Relaxed crystal structures

Y3InS6 (Pnnm), relaxed in r2SCAN:
{"group": "Pnnm", "cell": {"a": 13.51, "b": 16.473, "c": 3.847}, "sites": [["Y", "4g", 0.2488, 0.1073, 0], ["Y", "4g", 0.3105, 0.8543, 0], ["Y", "4g", 0.4612, 0.2757, 0], ["In", "2a", 0, 0, 0], ["In", "2c", 0, 0.5, 0], ["S", "4g", 0.1116, 0.8824, 0], ["S", "4g", 0.1126, 0.2539, 0], ["S", "4g", 0.1821, 0.713, 0], ["S", "4g", 0.1919, 0.4796, 0], ["S", "4g", 0.404, 0.5861, 0], ["S", "4g", 0.4805, 0.1047, 0]]}

Y3InO6 (Cmc21), relaxed in r2SCAN:
{"group": "Cmc2_1", "cell": {"a": 8.9, "b": 11.124, "c": 5.56}, "sites": [["Y", "4a", 0, 0.1009, 0], ["Y", "8b", 0.1969, 0.3927, 0.0539], ["In", "4a", 0, 0.3209, 0.5693], ["O", "4a", 0, 0.2806, 0.2146], ["O", "4a", 0, 0.4756, 0.7863], ["O", "8b", 0.1637, 0.2349, 0.7743], ["O", "8b", 0.1608, 0.0187, 0.2756]]}

Y3AlO6 (Pnnm), relaxed in r2SCAN:
{"group": "Pnnm", "cell": {"a": 10.993, "b": 13.195, "c": 3.165}, "sites": [["Y", "4g", 0.2496, 0.1055, 0], ["Y", "4g", 0.3091, 0.8568, 0], ["Y", "4g", 0.4622, 0.2833, 0], ["Al", "2a", 0, 0, 0], ["Al", "2c", 0, 0.5, 0], ["O", "4g", 0.1098, 0.898, 0], ["O", "4g", 0.1108, 0.2533, 0], ["O", "4g", 0.1808, 0.7146, 0], ["O", "4g", 0.172, 0.4829, 0], ["O", "4g", 0.4112, 0.5716, 0], ["O", "4g", 0.4847, 0.0956, 0]]}

Y3AlS6 (Cmc21), relaxed in r2SCAN:
{"group": "Cmc2_1", "cell": {"a": 10.691, "b": 13.279, "c": 6.44}, "sites": [["Y", "4a", 0, 0.0988, 0], ["Y", "8b", 0.1846, 0.3997, 0.0863], ["Al", "4a", 0, 0.2995, 0.627], ["S", "4a", 0, 0.2837, 0.2795], ["S", "4a", 0, 0.4575, 0.7653], ["S", "8b", 0.1635, 0.2333, 0.7988], ["S", "8b", 0.1628, 0.0296, 0.2924]]}

Y3InS6 (Cmc21), relaxed in r2SCAN:
{"group": "Cmc2_1", "cell": {"a": 10.72, "b": 13.388, "c": 6.593}, "sites": [["Y", "4a", 0, 0.096, 0], ["Y", "8b", 0.1865, 0.4009, 0.0863], ["In", "4a", 0, 0.2986, 0.6129], ["S", "4a", 0, 0.2806, 0.2464], ["S", "4a", 0, 0.466, 0.7821], ["S", "8b", 0.1719, 0.2279, 0.8167], ["S", "8b", 0.1627, 0.031, 0.2913]]}

Y3InO6 (Pnnm), relaxed in r2SCAN:
{"group": "Pnnm", "cell": {"a": 11.432, "b": 13.54, "c": 3.26}, "sites": [["Y", "4g", 0.2464, 0.1098, 0], ["Y", "4g", 0.3009, 0.8539, 0], ["Y", "4g", 0.4667, 0.2747, 0], ["In", "2a", 0, 0, 0], ["In", "2c", 0, 0.5, 0], ["O", "4g", 0.1076, 0.8785, 0], ["O", "4g", 0.1159, 0.2572, 0], ["O", "4g", 0.1827, 0.7076, 0], ["O", "4g", 0.1909, 0.4782, 0], ["O", "4g", 0.4039, 0.5822, 0], ["O", "4g", 0.4874, 0.1053, 0]]}

Y3AlS6 (Pnnm), relaxed in r2SCAN:
{"group": "Pnnm", "cell": {"a": 13.306, "b": 16.069, "c": 3.77}, "sites": [["Y", "4g", 0.2472, 0.1031, 0], ["Y", "4g", 0.3125, 0.8544, 0], ["Y", "4g", 0.4579, 0.2787, 0], ["Al", "2a", 0, 0, 0], ["Al", "2c", 0, 0.5, 0], ["S", "4g", 0.1123, 0.8922, 0], ["S", "4g", 0.1101, 0.25, 0], ["S", "4g", 0.1828, 0.7134, 0], ["S", "4g", 0.1797, 0.4817, 0], ["S", "4g", 0.4111, 0.5766, 0], ["S", "4g", 0.4817, 0.0984, 0]]}

Y3ScS6 (Pnnm), relaxed in r2SCAN:
{"group": "Pnnm", "cell": {"a": 13.53, "b": 16.334, "c": 3.807}, "sites": [["Y", "4g", 0.2489, 0.1023, 0], ["Y", "4g", 0.3156, 0.8508, 0], ["Y", "4g", 0.455, 0.2788, 0], ["Sc", "2a", 0, 0, 0], ["Sc", "2c", 0, 0.5, 0], ["S", "4g", 0.12, 0.8859, 0], ["S", "4g", 0.1075, 0.2483, 0], ["S", "4g", 0.1862, 0.71, 0], ["S", "4g", 0.1876, 0.4776, 0], ["S", "4g", 0.4073, 0.5783, 0], ["S", "4g", 0.4803, 0.1044, 0]]}
